Relaxed structures from a DFT study of AlH2(N(CH3)3) adsorbed on Ru(0001)

They can include metastable forms and reference structures, such as a clean host or a free molecule. Learned potentials proposed many of the starting structures, and made any amorphous part.

A slab (AlC3H11NRu64), relaxed in rev-vdW-DF2 with the first 32 atoms held:
80
Lattice="10.8425 0 0 -5.4212 9.3898 0 0 0 25" pbc="T T F"
Ru 0 1.565 6
Ru 2.711 1.565 6
Ru 5.421 1.565 6
Ru 8.132 1.565 6
Ru -1.355 3.912 6
Ru 1.355 3.912 6
Ru 4.066 3.912 6
Ru 6.777 3.912 6
Ru -2.711 6.26 6
Ru 0 6.26 6
Ru 2.711 6.26 6
Ru 5.421 6.26 6
Ru -4.066 8.607 6
Ru -1.355 8.607 6
Ru 1.355 8.607 6
Ru 4.066 8.607 6
Ru 1.355 0.783 8.138
Ru 4.066 0.783 8.138
Ru 6.777 0.783 8.138
Ru 9.487 0.783 8.138
Ru 0 3.13 8.138
Ru 2.711 3.13 8.138
Ru 5.421 3.13 8.138
Ru 8.132 3.13 8.138
Ru -1.355 5.477 8.138
Ru 1.355 5.477 8.138
Ru 4.066 5.477 8.138
Ru 6.777 5.477 8.138
Ru -2.711 7.825 8.138
Ru 0 7.825 8.138
Ru 2.711 7.825 8.138
Ru 5.421 7.825 8.138
Ru 8.147 1.555 10.248
Ru 6.784 3.917 10.248
Ru 0.002 1.552 10.267
Ru 2.715 1.564 10.264
Ru 5.428 1.561 10.266
Ru -1.357 3.905 10.261
Ru 1.366 3.915 10.262
Ru 4.068 3.905 10.276
Ru -2.715 6.259 10.265
Ru 0.014 6.255 10.261
Ru 2.719 6.257 10.28
Ru 5.426 6.257 10.276
Ru -4.055 8.605 10.284
Ru -1.347 8.599 10.265
Ru 1.357 8.601 10.274
Ru 4.073 8.599 10.276
Ru 1.37 0.762 12.331
Ru 4.067 0.78 12.331
Ru 6.783 0.785 12.332
Ru 9.48 0.761 12.334
Ru 2.735 3.132 12.332
Ru 5.433 3.131 12.332
Ru 8.032 3.064 12.346
Ru 1.4 5.5 12.33
Ru 4.069 5.466 12.334
Ru 6.761 5.474 12.334
Ru -2.719 7.843 12.332
Ru 0.02 7.841 12.333
Ru 2.708 7.825 12.334
Ru 5.431 7.825 12.336
Ru 0.084 3.088 12.393
Ru -1.346 5.568 12.397
H 0.289 3.108 14.096
H -1.239 5.731 14.101
Al -1.421 3.869 14.164
H 8.453 1.776 15.989
H 7.109 3.806 15.985
H -0.625 1.872 16.235
N -1.62 3.745 16.151
H -2.955 5.395 16.211
C 9.252 2.304 16.527
H 0.446 4.042 16.519
C 7.907 4.34 16.518
H -0.541 5.532 16.519
C -0.515 4.477 16.823
H 9.108 2.202 17.615
H 7.756 4.263 17.607
H -0.627 4.402 17.918

A slab (AlC3H11NRu64), relaxed in rev-vdW-DF2 with the first 32 atoms held:
80
Lattice="10.8425 0 0 -5.4212 9.3898 0 0 0 25" pbc="T T F"
Ru 0 1.565 6
Ru 2.711 1.565 6
Ru 5.421 1.565 6
Ru 8.132 1.565 6
Ru -1.355 3.912 6
Ru 1.355 3.912 6
Ru 4.066 3.912 6
Ru 6.777 3.912 6
Ru -2.711 6.26 6
Ru 0 6.26 6
Ru 2.711 6.26 6
Ru 5.421 6.26 6
Ru -4.066 8.607 6
Ru -1.355 8.607 6
Ru 1.355 8.607 6
Ru 4.066 8.607 6
Ru 1.355 0.783 8.138
Ru 4.066 0.783 8.138
Ru 6.777 0.783 8.138
Ru 9.487 0.783 8.138
Ru 0 3.13 8.138
Ru 2.711 3.13 8.138
Ru 5.421 3.13 8.138
Ru 8.132 3.13 8.138
Ru -1.355 5.477 8.138
Ru 1.355 5.477 8.138
Ru 4.066 5.477 8.138
Ru 6.777 5.477 8.138
Ru -2.711 7.825 8.138
Ru 0 7.825 8.138
Ru 2.711 7.825 8.138
Ru 5.421 7.825 8.138
Ru 4.082 3.902 10.248
Ru 2.718 6.265 10.248
Ru 0.008 1.556 10.265
Ru 2.713 1.558 10.274
Ru 5.428 1.557 10.276
Ru 8.143 1.563 10.284
Ru -1.351 3.912 10.264
Ru 1.362 3.909 10.266
Ru 6.779 3.899 10.267
Ru -2.701 6.263 10.262
Ru 0.002 6.253 10.276
Ru 5.419 6.252 10.261
Ru -4.052 8.603 10.26
Ru -1.347 8.604 10.28
Ru 1.36 8.605 10.276
Ru 4.062 8.606 10.265
Ru 1.376 0.799 12.333
Ru 4.064 0.783 12.334
Ru 6.786 0.783 12.336
Ru 9.479 0.801 12.332
Ru 0.001 3.127 12.331
Ru 2.717 3.133 12.331
Ru 5.414 3.108 12.334
Ru 8.147 3.109 12.331
Ru 3.966 5.412 12.347
Ru -1.331 5.479 12.332
Ru 1.366 5.479 12.332
Ru -2.666 7.848 12.33
Ru 0.003 7.813 12.334
Ru 2.696 7.822 12.334
Ru 6.86 5.435 12.393
Ru 5.431 7.916 12.396
H 7.062 5.448 14.096
H 5.546 8.08 14.1
Al 5.355 6.219 14.163
H 4.228 4.212 15.998
H 3.057 6.346 15.997
H 5.998 4.161 16.221
N 5.159 6.11 16.151
H 3.966 7.865 16.225
C 5.074 4.672 16.527
H -3.598 6.235 16.509
C 3.9 6.811 16.527
H -4.457 7.802 16.506
C 6.325 6.751 16.816
H 4.937 4.58 17.617
H 3.748 6.741 17.617
H 6.212 6.691 17.911

A slab (AlC3H11NRu64), relaxed in rev-vdW-DF2 with the first 32 atoms held:
80
Lattice="10.8425 0 0 -5.4212 9.3898 0 0 0 25" pbc="T T F"
Ru 0 1.565 6
Ru 2.711 1.565 6
Ru 5.421 1.565 6
Ru 8.132 1.565 6
Ru -1.355 3.912 6
Ru 1.355 3.912 6
Ru 4.066 3.912 6
Ru 6.777 3.912 6
Ru -2.711 6.26 6
Ru 0 6.26 6
Ru 2.711 6.26 6
Ru 5.421 6.26 6
Ru -4.066 8.607 6
Ru -1.355 8.607 6
Ru 1.355 8.607 6
Ru 4.066 8.607 6
Ru 1.355 0.783 8.138
Ru 4.066 0.783 8.138
Ru 6.777 0.783 8.138
Ru 9.487 0.783 8.138
Ru 0 3.13 8.138
Ru 2.711 3.13 8.138
Ru 5.421 3.13 8.138
Ru 8.132 3.13 8.138
Ru -1.355 5.477 8.138
Ru 1.355 5.477 8.138
Ru 4.066 5.477 8.138
Ru 6.777 5.477 8.138
Ru -2.711 7.825 8.138
Ru 0 7.825 8.138
Ru 2.711 7.825 8.138
Ru 5.421 7.825 8.138
Ru 2.726 6.25 10.248
Ru 1.363 8.612 10.248
Ru 0.014 1.56 10.261
Ru 2.719 1.562 10.28
Ru 5.426 1.562 10.276
Ru 8.128 1.564 10.266
Ru -1.347 3.904 10.265
Ru 1.357 3.906 10.274
Ru 4.073 3.904 10.276
Ru 6.788 3.911 10.284
Ru 5.424 6.246 10.267
Ru -2.706 6.259 10.264
Ru 0.007 6.256 10.266
Ru -4.056 8.61 10.262
Ru -1.353 8.6 10.276
Ru 4.064 8.6 10.261
Ru 1.4 0.805 12.33
Ru 4.069 0.771 12.334
Ru 6.762 0.779 12.334
Ru 0.02 3.146 12.333
Ru 2.708 3.13 12.334
Ru 5.431 3.13 12.336
Ru 8.124 3.148 12.332
Ru -1.354 5.475 12.331
Ru 1.362 5.48 12.331
Ru 4.059 5.455 12.334
Ru 6.791 5.457 12.331
Ru -2.686 7.827 12.332
Ru 0.011 7.826 12.332
Ru 2.611 7.759 12.346
Ru 9.496 0.873 12.397
Ru 5.506 7.783 12.392
H 9.606 1.034 14.102
H 5.712 7.799 14.094
Al 4.002 8.563 14.163
H 2.973 6.494 15.985
H 1.702 8.57 16.002
H 7.959 0.74 16.235
H 4.743 6.527 16.211
N 3.813 8.434 16.151
H 10.379 0.79 16.519
C 3.796 6.991 16.518
H -4.951 8.656 16.505
C 2.523 9.073 16.533
C 4.949 9.123 16.818
H 3.661 6.887 17.607
H 2.377 8.991 17.622
H 4.842 9.048 17.913

A slab (AlC3H11NRu64), relaxed in rev-vdW-DF2 with the first 32 atoms held:
80
Lattice="10.8425 0 0 -5.4212 9.3898 0 0 0 25" pbc="T T F"
Ru 0 1.565 6
Ru 2.711 1.565 6
Ru 5.421 1.565 6
Ru 8.132 1.565 6
Ru -1.355 3.912 6
Ru 1.355 3.912 6
Ru 4.066 3.912 6
Ru 6.777 3.912 6
Ru -2.711 6.26 6
Ru 0 6.26 6
Ru 2.711 6.26 6
Ru 5.421 6.26 6
Ru -4.066 8.607 6
Ru -1.355 8.607 6
Ru 1.355 8.607 6
Ru 4.066 8.607 6
Ru 1.355 0.783 8.138
Ru 4.066 0.783 8.138
Ru 6.777 0.783 8.138
Ru 9.487 0.783 8.138
Ru 0 3.13 8.138
Ru 2.711 3.13 8.138
Ru 5.421 3.13 8.138
Ru 8.132 3.13 8.138
Ru -1.355 5.477 8.138
Ru 1.355 5.477 8.138
Ru 4.066 5.477 8.138
Ru 6.777 5.477 8.138
Ru -2.711 7.825 8.138
Ru 0 7.825 8.138
Ru 2.711 7.825 8.138
Ru 5.421 7.825 8.138
Ru 0.005 1.549 10.231
Ru 2.716 1.569 10.274
Ru 5.427 1.566 10.27
Ru 8.141 1.569 10.273
Ru -1.351 3.905 10.258
Ru 1.365 3.905 10.257
Ru 4.069 3.91 10.27
Ru 6.789 3.909 10.271
Ru -2.716 6.266 10.251
Ru 0.006 6.266 10.264
Ru 2.728 6.265 10.251
Ru 5.427 6.252 10.282
Ru -4.054 8.602 10.277
Ru -1.344 8.6 10.274
Ru 1.358 8.6 10.273
Ru 4.07 8.603 10.275
Ru 1.361 0.79 12.327
Ru 4.065 0.786 12.333
Ru 6.781 0.784 12.332
Ru 9.486 0.786 12.329
Ru 0.003 3.055 12.33
Ru 2.727 3.114 12.342
Ru 5.423 3.137 12.337
Ru 8.125 3.114 12.344
Ru 4.09 5.471 12.329
Ru 6.757 5.473 12.329
Ru -2.72 7.846 12.33
Ru 5.427 7.824 12.333
Ru 0.006 7.875 12.336
Ru 2.729 7.85 12.331
Ru -1.41 5.517 12.39
Ru 1.418 5.518 12.391
H -1.488 5.713 14.1
H 1.5 5.703 14.101
Al 0.003 4.6 14.19
H 1.128 2.598 16.021
H -1.303 2.72 16.029
H 2.1 4.079 16.235
N 0.001 4.387 16.177
H -2.118 4.291 16.262
C 1.184 3.561 16.547
H 0.991 6.227 16.529
H -0.794 6.32 16.53
C -1.254 3.682 16.559
C 0.07 5.716 16.839
H 1.196 3.398 17.637
H -1.269 3.515 17.649
H 0.063 5.591 17.934
